Relaxed structures: F-43m BP(111)A on Pnma BaCO3(001)

8 cells of BP(111)A on 2 of BaCO3(001), with [10-1] along [100]; the film is strained by −2.0% and −4.0% in the plane and +0.8% along its normal. The learned potential PET-MAD placed the film on the substrate, for up to three pairs of terminations. DFT then relaxed up to 6 Å on each side of the interface, with the rest of the substrate held and the rest of the film rigid, and the same atoms of each slab alone.

The interface (72 B, 20 Ba, 20 C, 60 O and 72 P atoms), relaxed in r2SCAN+rVV10:
244
Lattice="0 6.2714 0 -10.6455 0 0 0 0 60.48" pbc="T T F"
O -6.656 0.773 7.514
O -1.334 0.773 7.514
Ba -9.315 1.686 7.613
Ba -3.992 1.686 7.613
O -7.778 3.624 8.38
O -5.533 3.614 8.384
O -2.456 3.624 8.38
O -0.21 3.614 8.384
C -6.654 0.594 8.775
C -1.331 0.594 8.775
C -6.656 3.666 9.002
C -1.334 3.666 9.002
O -7.766 0.542 9.441
O -5.538 0.532 9.435
O -2.444 0.542 9.441
O -0.215 0.532 9.435
O -6.657 3.779 10.299
O -1.334 3.779 10.299
Ba -9.316 4.746 10.413
Ba -3.993 4.746 10.413
Ba -6.653 1.553 11.88
Ba -1.33 1.553 11.88
O -9.316 2.549 12.035
O -3.993 2.549 12.035
O -10.436 5.743 12.78
O -8.194 5.743 12.78
O -5.113 5.743 12.78
O -2.871 5.743 12.78
C -9.315 2.607 13.322
C -3.992 2.607 13.322
C -9.315 5.742 13.428
C -3.992 5.742 13.428
O -10.436 2.607 13.97
O -8.194 2.607 13.97
O -5.113 2.607 13.97
O -2.871 2.607 13.97
O -9.315 5.693 14.722
O -3.992 5.693 14.722
Ba -6.653 4.678 14.857
Ba -1.331 4.678 14.857
Ba -9.315 1.594 16.353
Ba -3.992 1.594 16.353
O -6.653 0.578 16.488
O -1.331 0.578 16.488
O -7.774 3.664 17.239
O -5.532 3.664 17.239
O -2.452 3.664 17.239
O -0.21 3.664 17.239
C -6.653 0.529 17.781
C -1.331 0.529 17.781
C -6.653 3.665 17.887
C -1.331 3.665 17.887
O -7.774 0.528 18.43
O -5.532 0.528 18.43
O -2.452 0.528 18.43
O -0.21 0.528 18.43
O -6.653 3.714 19.181
O -1.331 3.714 19.181
Ba -9.315 4.729 19.316
Ba -3.992 4.729 19.316
Ba -6.653 1.542 20.812
Ba -1.331 1.542 20.812
O -9.315 2.558 20.947
O -3.992 2.558 20.947
O -10.436 5.743 21.699
O -8.194 5.743 21.699
O -5.113 5.743 21.699
O -2.871 5.743 21.699
C -9.315 2.607 22.241
C -3.992 2.607 22.241
C -9.315 5.742 22.347
C -3.992 5.742 22.347
O -10.436 2.607 22.889
O -8.194 2.607 22.889
O -5.113 2.607 22.889
O -2.871 2.607 22.889
O -9.321 5.674 23.634
O -3.984 5.673 23.631
Ba -6.641 4.7 23.764
Ba -1.353 4.675 23.772
O -1.299 0.78 25.073
O -6.63 0.653 25.333
Ba -9.316 1.634 25.259
Ba -3.985 1.573 25.301
O -7.751 3.683 26.066
O -5.516 3.677 26.122
C -1.341 0.213 26.247
C -6.647 0.582 26.636
O -0.537 3.35 26.632
O -2.423 5.877 26.582
C -6.645 3.716 26.754
O -0.307 0.239 26.995
O -7.779 0.57 27.239
O -5.536 0.54 27.273
O -2.512 2.745 27.526
C -1.31 3.093 27.609
O -6.686 3.855 28.019
Ba -9.245 4.837 27.98
Ba -4.144 4.812 28.228
O -0.722 3.26 28.82
B -1.072 3.16 30.274
B -1.165 6.254 30.723
B -6.524 0.176 30.795
B -3.861 1.645 30.754
B -6.466 3.204 30.804
P -9.978 0.165 30.899
B -9.207 4.762 30.922
P -4.696 0.024 30.978
P -2.019 1.618 31.031
P -7.561 1.719 30.981
P -4.641 3.288 31.031
P -2.08 4.672 30.97
P -9.955 3.104 31.099
P -7.37 4.814 31.163
B -10.012 0.07 32.98
B -4.683 0.073 33.006
B -7.383 1.654 33.007
B -2.015 1.664 33.042
B -10.007 3.184 33.049
B -4.677 3.241 33.032
B -2.044 4.765 32.974
B -7.341 4.782 33.145
P -8.245 0.091 33.706
P -2.898 0.074 33.671
P -0.238 1.626 33.707
P -5.575 1.653 33.665
P -8.237 3.206 33.729
P -2.904 3.219 33.705
P -5.544 4.793 33.722
P -0.253 4.773 33.669
B -8.229 0.084 35.659
B -2.906 0.084 35.659
B -5.567 1.652 35.659
B -0.244 1.652 35.659
B -8.229 3.22 35.659
B -2.906 3.22 35.659
B -5.567 4.788 35.659
B -0.244 4.788 35.659
P -6.446 0.084 36.337
P -1.123 0.084 36.337
P -9.107 1.652 36.337
P -3.784 1.652 36.337
P -6.446 3.22 36.337
P -1.123 3.22 36.337
P -9.107 4.788 36.337
P -3.784 4.788 36.337
B -6.454 0.084 38.293
B -1.132 0.084 38.293
B -9.116 1.652 38.293
B -3.793 1.652 38.293
B -6.454 3.22 38.293
B -1.132 3.22 38.293
B -9.116 4.788 38.293
B -3.793 4.788 38.293
P -9.994 0.084 38.972
P -4.672 0.084 38.972
P -7.333 1.652 38.972
P -2.01 1.652 38.972
P -9.994 3.22 38.972
P -4.672 3.22 38.972
P -7.333 4.788 38.972
P -2.01 4.788 38.972
B -10.003 0.084 40.928
B -4.68 0.084 40.928
B -7.341 1.652 40.928
B -2.019 1.652 40.928
B -10.003 3.22 40.928
B -4.68 3.22 40.928
B -7.341 4.788 40.928
B -2.019 4.788 40.928
P -8.22 0.084 41.607
P -2.897 0.084 41.607
P -5.559 1.652 41.607
P -0.236 1.652 41.607
P -8.22 3.22 41.607
P -2.897 3.22 41.607
P -5.559 4.788 41.607
P -0.236 4.788 41.607
B -8.229 0.084 43.562
B -2.906 0.084 43.562
B -5.567 1.652 43.562
B -0.244 1.652 43.562
B -8.229 3.22 43.562
B -2.906 3.22 43.562
B -5.567 4.788 43.562
B -0.244 4.788 43.562
P -6.446 0.084 44.241
P -1.123 0.084 44.241
P -9.107 1.652 44.241
P -3.784 1.652 44.241
P -6.446 3.22 44.241
P -1.123 3.22 44.241
P -9.107 4.788 44.241
P -3.784 4.788 44.241
B -6.454 0.084 46.197
B -1.132 0.084 46.197
B -9.116 1.652 46.197
B -3.793 1.652 46.197
B -6.454 3.22 46.197
B -1.132 3.22 46.197
B -9.116 4.788 46.197
B -3.793 4.788 46.197
P -9.994 0.084 46.876
P -4.672 0.084 46.876
P -7.333 1.652 46.876
P -2.01 1.652 46.876
P -9.994 3.22 46.876
P -4.672 3.22 46.876
P -7.333 4.788 46.876
P -2.01 4.788 46.876
B -9.977 0.062 48.819
B -4.653 0.107 48.82
B -2.032 1.653 48.821
B -9.976 3.243 48.82
B -4.654 3.197 48.819
B -7.354 4.789 48.821
B -7.328 1.653 48.867
B -2.005 4.788 48.867
P -0.22 1.652 49.363
P -5.543 4.788 49.363
P -8.209 0.08 49.553
P -2.885 0.092 49.554
P -5.537 1.653 49.554
P -8.208 3.228 49.554
P -2.886 3.215 49.553
P -0.214 4.788 49.554
B -0.206 1.657 51.193
B -5.529 4.793 51.193
B -8.237 0.019 51.567
B -2.913 0.154 51.568
B -5.462 1.655 51.57
B -2.914 3.155 51.567
B -8.236 3.289 51.568
B -0.139 4.791 51.57
P -6.394 0.043 52.142
P -1.069 0.134 52.145
P -1.071 3.179 52.142
P -6.392 3.27 52.145
P -9.122 1.655 52.15
P -3.799 4.791 52.15
P -3.753 1.654 52.401
P -9.076 4.79 52.401
B -0.22 1.656 52.959
B -5.543 4.792 52.959

The strained slab of F-43m BP(111)A alone (72 B and 72 P atoms), relaxed in r2SCAN+rVV10:
144
Lattice="0 6.2714 0 -10.6455 0 0 0 0 35.84" pbc="T T F"
B -1.112 0.037 6.855
B -6.435 0.148 6.854
B -3.853 1.663 6.857
B -6.425 3.19 6.854
B -1.102 3.267 6.855
B -9.176 4.794 6.858
P -9.93 0.194 7.001
P -7.472 1.673 7.033
P -9.918 3.116 7.002
P -4.595 3.34 7.001
P -2.15 4.784 7.033
P -4.608 6.262 7.001
P -2.014 1.655 7.168
P -7.336 4.802 7.168
B -10.007 0.107 9.045
B -4.684 0.077 9.045
B -10.006 3.211 9.044
B -4.684 3.244 9.044
B -7.381 1.661 9.056
B -2.059 4.794 9.056
B -2.031 1.659 9.168
B -7.353 4.796 9.168
P -5.573 1.66 9.707
P -0.251 4.795 9.706
P -8.242 0.103 9.755
P -2.92 0.08 9.755
P -0.231 1.659 9.752
P -8.242 3.217 9.756
P -2.92 3.238 9.756
P -5.553 4.796 9.752
B -8.231 0.092 11.704
B -2.908 0.092 11.704
B -5.569 1.66 11.704
B -0.246 1.66 11.704
B -8.231 3.227 11.704
B -2.908 3.227 11.704
B -5.569 4.795 11.704
B -0.246 4.795 11.704
P -6.448 0.092 12.383
P -1.125 0.092 12.383
P -9.109 1.66 12.383
P -3.787 1.66 12.383
P -6.448 3.228 12.383
P -1.125 3.228 12.383
P -9.109 4.795 12.383
P -3.787 4.795 12.383
B -6.456 0.092 14.339
B -1.134 0.092 14.339
B -9.118 1.66 14.339
B -3.795 1.66 14.339
B -6.456 3.227 14.339
B -1.134 3.227 14.339
B -9.118 4.795 14.339
B -3.795 4.795 14.339
P -9.996 0.092 15.018
P -4.674 0.092 15.018
P -7.335 1.66 15.018
P -2.012 1.66 15.018
P -9.996 3.228 15.018
P -4.674 3.228 15.018
P -7.335 4.795 15.018
P -2.012 4.795 15.018
B -10.005 0.092 16.974
B -4.682 0.092 16.974
B -7.343 1.66 16.974
B -2.021 1.66 16.974
B -10.005 3.227 16.974
B -4.682 3.227 16.974
B -7.343 4.795 16.974
B -2.021 4.795 16.974
P -8.222 0.092 17.652
P -2.899 0.092 17.652
P -5.561 1.66 17.652
P -0.238 1.66 17.652
P -8.222 3.228 17.652
P -2.899 3.228 17.652
P -5.561 4.795 17.652
P -0.238 4.795 17.652
B -8.231 0.092 19.608
B -2.908 0.092 19.608
B -5.569 1.66 19.608
B -0.246 1.66 19.608
B -8.231 3.227 19.608
B -2.908 3.227 19.608
B -5.569 4.795 19.608
B -0.246 4.795 19.608
P -6.448 0.092 20.287
P -1.125 0.092 20.287
P -9.109 1.66 20.287
P -3.787 1.66 20.287
P -6.448 3.228 20.287
P -1.125 3.228 20.287
P -9.109 4.795 20.287
P -3.787 4.795 20.287
B -6.456 0.092 22.243
B -1.134 0.092 22.243
B -9.118 1.66 22.243
B -3.795 1.66 22.243
B -6.456 3.227 22.243
B -1.134 3.227 22.243
B -9.118 4.795 22.243
B -3.795 4.795 22.243
P -9.996 0.092 22.922
P -4.674 0.092 22.922
P -7.335 1.66 22.922
P -2.012 1.66 22.922
P -9.996 3.228 22.922
P -4.674 3.228 22.922
P -7.335 4.795 22.922
P -2.012 4.795 22.922
B -9.979 0.07 24.865
B -4.655 0.115 24.866
B -7.33 1.661 24.913
B -2.034 1.661 24.867
B -4.656 3.205 24.865
B -9.978 3.25 24.866
B -7.356 4.797 24.867
B -2.007 4.796 24.913
P -0.222 1.66 25.409
P -5.545 4.796 25.409
P -8.211 0.087 25.599
P -2.887 0.1 25.6
P -5.539 1.66 25.6
P -8.21 3.235 25.6
P -2.888 3.223 25.599
P -0.216 4.796 25.6
B -0.208 1.665 27.238
B -5.531 4.801 27.238
B -8.239 0.027 27.613
B -2.915 0.161 27.613
B -5.464 1.663 27.616
B -2.916 3.163 27.613
B -8.238 3.297 27.613
B -0.141 4.799 27.616
P -6.396 0.051 28.188
P -1.071 0.142 28.191
P -9.124 1.663 28.196
P -1.073 3.187 28.188
P -6.394 3.278 28.191
P -3.801 4.798 28.196
P -3.756 1.662 28.446
P -9.078 4.797 28.446
B -0.222 1.664 29.005
B -5.545 4.8 29.005

The interface (72 B, 20 Ba, 20 C, 60 O and 72 P atoms), relaxed in r2SCAN+rVV10:
244
Lattice="0 6.2714 0 -10.6455 0 0 0 0 60.48" pbc="T T F"
O -6.656 0.773 6.691
O -1.334 0.773 6.691
Ba -9.315 1.686 6.79
Ba -3.992 1.686 6.79
O -7.778 3.624 7.557
O -5.533 3.614 7.562
O -2.456 3.624 7.557
O -0.21 3.614 7.562
C -6.654 0.594 7.953
C -1.331 0.594 7.953
C -6.656 3.666 8.18
C -1.334 3.666 8.18
O -7.766 0.542 8.618
O -5.538 0.532 8.612
O -2.444 0.542 8.618
O -0.215 0.532 8.612
O -6.657 3.779 9.476
O -1.334 3.779 9.476
Ba -9.316 4.746 9.591
Ba -3.993 4.746 9.591
Ba -6.653 1.553 11.058
Ba -1.33 1.553 11.058
O -9.316 2.549 11.212
O -3.993 2.549 11.212
O -10.436 5.743 11.957
O -8.194 5.743 11.957
O -5.113 5.743 11.957
O -2.871 5.743 11.957
C -9.315 2.607 12.499
C -3.992 2.607 12.499
C -9.315 5.742 12.606
C -3.992 5.742 12.606
O -10.436 2.607 13.148
O -8.194 2.607 13.148
O -5.113 2.607 13.148
O -2.871 2.607 13.148
O -9.315 5.693 13.899
O -3.992 5.693 13.899
Ba -6.653 4.678 14.034
Ba -1.331 4.678 14.034
Ba -9.315 1.594 15.53
Ba -3.992 1.594 15.53
O -6.653 0.578 15.665
O -1.331 0.578 15.665
O -7.774 3.664 16.417
O -5.532 3.664 16.417
O -2.452 3.664 16.417
O -0.21 3.664 16.417
C -6.653 0.529 16.959
C -1.331 0.529 16.959
C -6.653 3.665 17.065
C -1.331 3.665 17.065
O -7.774 0.528 17.607
O -5.532 0.528 17.607
O -2.452 0.528 17.607
O -0.21 0.528 17.607
O -6.653 3.714 18.358
O -1.331 3.714 18.358
Ba -9.315 4.729 18.493
Ba -3.992 4.729 18.493
Ba -6.653 1.542 19.989
Ba -1.331 1.542 19.989
O -9.315 2.558 20.125
O -3.992 2.558 20.125
O -10.436 5.743 20.876
O -8.194 5.743 20.876
O -5.113 5.743 20.876
O -2.871 5.743 20.876
C -9.315 2.607 21.418
C -3.992 2.607 21.418
C -9.315 5.742 21.524
C -3.992 5.742 21.524
O -10.436 2.607 22.066
O -8.194 2.607 22.066
O -5.113 2.607 22.066
O -2.871 2.607 22.066
O -9.315 5.692 22.811
O -3.992 5.691 22.812
Ba -6.652 4.687 22.971
Ba -1.329 4.686 22.972
Ba -9.31 1.62 24.446
Ba -3.989 1.617 24.448
O -6.644 0.628 24.565
O -1.331 0.63 24.559
O -7.766 3.686 25.381
O -5.534 3.682 25.383
O -2.436 3.677 25.389
O -0.205 3.684 25.385
C -6.648 0.534 25.864
C -1.326 0.532 25.858
C -6.651 3.732 26.047
C -1.318 3.728 26.052
O -7.772 0.497 26.478
O -5.528 0.497 26.487
O -2.446 0.494 26.48
O -0.202 0.492 26.471
O -6.652 3.888 27.311
O -1.316 3.881 27.317
Ba -9.306 4.809 27.27
Ba -3.984 4.786 27.255
P -9.319 0.183 30.37
P -3.996 3.3 30.374
B -0.257 0.175 31.76
B -8.518 1.575 31.76
B -3.195 1.911 31.762
B -5.58 3.312 31.76
B -3.195 4.711 31.763
B -8.518 5.046 31.763
B -5.765 0.176 32.107
B -0.442 3.311 32.107
P -3.941 0.175 32.285
P -1.339 1.712 32.286
P -6.662 1.775 32.285
P -9.264 3.312 32.285
P -6.662 4.848 32.287
P -1.34 4.91 32.288
P -9.306 0.174 32.781
P -3.984 3.312 32.783
B -3.973 0.176 34.369
B -6.644 1.747 34.366
B -1.321 1.741 34.366
B -9.296 3.311 34.369
B -6.644 4.877 34.367
B -1.321 4.882 34.367
B -9.305 0.176 34.622
B -3.982 3.311 34.623
P -7.495 0.176 35.105
P -2.194 0.176 35.055
P -4.872 1.721 35.104
P -10.194 1.767 35.103
P -7.517 3.312 35.054
P -2.172 3.311 35.105
P -10.194 4.857 35.104
P -4.871 4.903 35.104
B -7.517 0.176 37.055
B -2.195 0.176 37.055
B -10.179 1.744 37.055
B -4.856 1.744 37.055
B -7.517 3.311 37.055
B -2.195 3.311 37.055
B -10.179 4.879 37.055
B -4.856 4.879 37.055
P -5.735 0.176 37.734
P -0.412 0.176 37.734
P -8.396 1.744 37.734
P -3.073 1.744 37.734
P -5.735 3.312 37.734
P -0.412 3.312 37.734
P -8.396 4.879 37.734
P -3.073 4.879 37.734
B -5.743 0.176 39.689
B -0.42 0.176 39.689
B -8.405 1.744 39.689
B -3.082 1.744 39.689
B -5.743 3.311 39.689
B -0.42 3.311 39.689
B -8.405 4.879 39.689
B -3.082 4.879 39.689
P -9.283 0.176 40.368
P -3.96 0.176 40.368
P -6.622 1.744 40.368
P -1.299 1.744 40.368
P -9.283 3.312 40.368
P -3.96 3.312 40.368
P -6.622 4.879 40.368
P -1.299 4.879 40.368
B -9.292 0.176 42.324
B -3.969 0.176 42.324
B -6.63 1.744 42.324
B -1.308 1.744 42.324
B -9.292 3.311 42.324
B -3.969 3.311 42.324
B -6.63 4.879 42.324
B -1.308 4.879 42.324
P -7.509 0.176 43.003
P -2.186 0.176 43.003
P -10.17 1.744 43.003
P -4.848 1.744 43.003
P -7.509 3.312 43.003
P -2.186 3.312 43.003
P -10.17 4.879 43.003
P -4.848 4.879 43.003
B -7.517 0.176 44.959
B -2.195 0.176 44.959
B -10.179 1.744 44.959
B -4.856 1.744 44.959
B -7.517 3.311 44.959
B -2.195 3.311 44.959
B -10.179 4.879 44.959
B -4.856 4.879 44.959
P -5.735 0.176 45.637
P -0.412 0.176 45.637
P -8.396 1.744 45.637
P -3.073 1.744 45.637
P -5.735 3.312 45.637
P -0.412 3.312 45.637
P -8.396 4.879 45.637
P -3.073 4.879 45.637
B -5.743 0.176 47.593
B -0.42 0.176 47.593
B -8.405 1.744 47.593
B -3.082 1.744 47.593
B -5.743 3.311 47.593
B -0.42 3.311 47.593
B -8.405 4.879 47.593
B -3.082 4.879 47.593
P -9.283 0.176 48.272
P -3.96 0.176 48.272
P -6.622 1.744 48.272
P -1.299 1.744 48.272
P -9.283 3.312 48.272
P -3.96 3.312 48.272
P -6.622 4.879 48.272
P -1.299 4.879 48.272
B -6.613 1.745 50.139
B -1.29 4.881 50.139
B -9.28 0.183 50.259
B -3.956 0.171 50.259
B -1.292 1.745 50.261
B -9.279 3.307 50.259
B -3.957 3.318 50.259
B -6.615 4.881 50.261
P -2.154 0.146 50.91
P -7.477 0.21 50.911
P -10.158 1.746 50.944
P -4.86 1.745 50.91
P -7.476 3.282 50.91
P -2.154 3.346 50.911
P -10.183 4.881 50.91
P -4.835 4.881 50.944
B -7.157 0.777 52.736
B -5.484 1.746 52.746
B -7.156 2.716 52.736
B -1.834 3.912 52.736
B -0.161 4.881 52.746
B -1.833 5.851 52.736
B -10.167 1.747 52.878
B -4.844 4.882 52.878
P -5.686 0.132 53.778
P -0.359 0.224 53.78
P -8.438 1.747 53.785
P -0.363 3.268 53.778
P -5.682 3.36 53.78
P -3.115 4.883 53.785

The strained slab of F-43m BP(111)A alone (72 B and 72 P atoms), relaxed in r2SCAN+rVV10:
144
Lattice="0 6.2714 0 -10.6455 0 0 0 0 38.4" pbc="T T F"
P -9.304 0.181 7.473
P -3.981 3.317 7.473
B -0.251 0.181 8.871
B -8.509 1.583 8.873
B -3.186 1.916 8.873
B -5.574 3.317 8.872
B -3.186 4.719 8.873
B -8.508 5.051 8.872
B -5.756 0.182 9.216
B -0.433 3.317 9.216
P -3.932 0.182 9.393
P -1.331 1.717 9.397
P -6.655 1.781 9.397
P -9.254 3.317 9.392
P -6.654 4.854 9.397
P -1.332 4.917 9.397
P -9.297 0.181 9.884
P -3.975 3.317 9.884
B -3.965 0.181 11.475
B -1.312 1.746 11.474
B -6.635 1.751 11.475
B -9.288 3.316 11.474
B -6.635 4.882 11.475
B -1.311 4.886 11.474
B -9.296 0.181 11.73
B -3.973 3.317 11.73
P -7.486 0.181 12.211
P -2.185 0.181 12.161
P -4.862 1.726 12.21
P -10.185 1.772 12.21
P -7.508 3.317 12.161
P -2.163 3.317 12.211
P -10.184 4.861 12.21
P -4.862 4.908 12.21
B -7.507 0.181 14.161
B -2.184 0.181 14.161
B -10.168 1.749 14.161
B -4.846 1.749 14.161
B -7.507 3.317 14.161
B -2.184 3.317 14.161
B -10.168 4.885 14.161
B -4.846 4.885 14.161
P -5.724 0.181 14.839
P -0.402 0.181 14.839
P -8.386 1.749 14.839
P -3.063 1.749 14.839
P -5.724 3.317 14.839
P -0.402 3.317 14.839
P -8.386 4.885 14.839
P -3.063 4.885 14.839
B -5.733 0.181 16.796
B -0.41 0.181 16.796
B -8.394 1.749 16.796
B -3.071 1.749 16.796
B -5.733 3.317 16.796
B -0.41 3.317 16.796
B -8.394 4.885 16.796
B -3.071 4.885 16.796
P -9.273 0.181 17.474
P -3.95 0.181 17.474
P -6.611 1.749 17.474
P -1.289 1.749 17.474
P -9.273 3.317 17.474
P -3.95 3.317 17.474
P -6.611 4.885 17.474
P -1.289 4.885 17.474
B -9.281 0.181 19.43
B -3.958 0.181 19.43
B -6.62 1.749 19.43
B -1.297 1.749 19.43
B -9.281 3.317 19.43
B -3.958 3.317 19.43
B -6.62 4.885 19.43
B -1.297 4.885 19.43
P -7.499 0.181 20.109
P -2.176 0.181 20.109
P -10.16 1.749 20.109
P -4.837 1.749 20.109
P -7.499 3.317 20.109
P -2.176 3.317 20.109
P -10.16 4.885 20.109
P -4.837 4.885 20.109
B -7.507 0.181 22.065
B -2.184 0.181 22.065
B -10.168 1.749 22.065
B -4.846 1.749 22.065
B -7.507 3.317 22.065
B -2.184 3.317 22.065
B -10.168 4.885 22.065
B -4.846 4.885 22.065
P -5.724 0.181 22.743
P -0.402 0.181 22.743
P -8.386 1.749 22.743
P -3.063 1.749 22.743
P -5.724 3.317 22.743
P -0.402 3.317 22.743
P -8.386 4.885 22.743
P -3.063 4.885 22.743
B -5.733 0.181 24.699
B -0.41 0.181 24.699
B -8.394 1.749 24.699
B -3.071 1.749 24.699
B -5.733 3.317 24.699
B -0.41 3.317 24.699
B -8.394 4.885 24.699
B -3.071 4.885 24.699
P -9.273 0.181 25.378
P -3.95 0.181 25.378
P -6.611 1.749 25.378
P -1.289 1.749 25.378
P -9.273 3.317 25.378
P -3.95 3.317 25.378
P -6.611 4.885 25.378
P -1.289 4.885 25.378
B -6.602 1.75 27.245
B -1.28 4.886 27.245
B -9.27 0.188 27.365
B -3.946 0.176 27.365
B -1.282 1.75 27.367
B -9.269 3.312 27.365
B -3.947 3.324 27.365
B -6.605 4.886 27.367
P -7.467 0.215 28.017
P -2.143 0.151 28.016
P -10.148 1.751 28.05
P -4.849 1.75 28.016
P -7.466 3.287 28.016
P -2.144 3.351 28.017
P -10.172 4.886 28.016
P -4.825 4.887 28.05
B -7.147 0.782 29.843
B -7.146 2.721 29.843
B -1.824 3.918 29.843
B -1.823 5.857 29.843
B -5.474 1.751 29.852
B -0.151 4.887 29.852
B -10.156 1.752 29.984
B -4.833 4.888 29.984
P -5.676 0.138 30.884
P -0.349 0.23 30.886
P -8.428 1.753 30.89
P -0.353 3.273 30.884
P -5.672 3.365 30.886
P -3.105 4.888 30.89
